Relaxed crystal structures

Tl2CuAlF6 (Fm-3m), relaxed in r2SCAN:
{"group": "Fm-3m", "cell": {"a": 8.253}, "sites": [["Al", "4a", 0, 0, 0], ["Cu", "4b", 0.5, 0.5, 0.5], ["Tl", "8c", 0.25, 0.25, 0.25], ["F", "24e", 0.2213, 0, 0]]}

CuTaF6 (P312), relaxed in r2SCAN:
{"group": "P312", "cell": {"a": 5.078, "c": 4.891}, "sites": [["Ta", "1a", 0, 0, 0], ["Cu", "1d", "1/3", "2/3", 0.5], ["F", "6l", 0.3009, 0.3109, 0.2294]]}

CuNbF6 (P-31c), relaxed in r2SCAN:
{"group": "P-31c", "cell": {"a": 5.073, "c": 9.552}, "sites": [["Cu", "2b", 0, 0, 0], ["Nb", "2d", "2/3", "1/3", 0.25], ["F", "12i", 0.3546, 0.0302, 0.1324]]}

CuNbF6 (P312), relaxed in r2SCAN:
{"group": "P312", "cell": {"a": 5.038, "c": 4.841}, "sites": [["Nb", "1a", 0, 0, 0], ["Cu", "1d", "1/3", "2/3", 0.5], ["F", "6l", 0.3047, 0.3133, 0.2329]]}

LiCuTiF6 (P312), relaxed in r2SCAN:
{"group": "P312", "cell": {"a": 4.996, "c": 4.522}, "sites": [["Ti", "1a", 0, 0, 0], ["Cu", "1d", "1/3", "2/3", 0.5], ["Li", "1f", "2/3", "1/3", 0.5], ["F", "6l", 0.317, 0.302, 0.2438]]}

LiCuSnF6 (P312), relaxed in r2SCAN:
{"group": "P312", "cell": {"a": 5.115, "c": 4.693}, "sites": [["Sn", "1a", 0, 0, 0], ["Cu", "1d", "1/3", "2/3", 0.5], ["Li", "1f", "2/3", "1/3", 0.5], ["F", "6l", 0.3255, 0.3098, 0.2482]]}

CuNbF6 (R-3), relaxed in r2SCAN:
{"group": "R-3", "cell": {"a": 5.157, "c": 14.283}, "sites": [["Nb", "3a", 0, 0, 0], ["Cu", "3b", 0, 0, 0.5], ["F", "18f", 0.2909, 0.3142, 0.0784]]}

CuNbF6 (C2/m), relaxed in r2SCAN:
{"group": "C2/m", "cell": {"a": 9.425, "b": 5.743, "c": 7.712, "beta": 145.3}, "sites": [["Nb", "2a", 0, 0, 0], ["Cu", "2c", 0, 0, 0.5], ["F", "4i", 0.1264, 0, 0.3604], ["F", "8j", 0.2362, 0.2368, 0.1754]]}
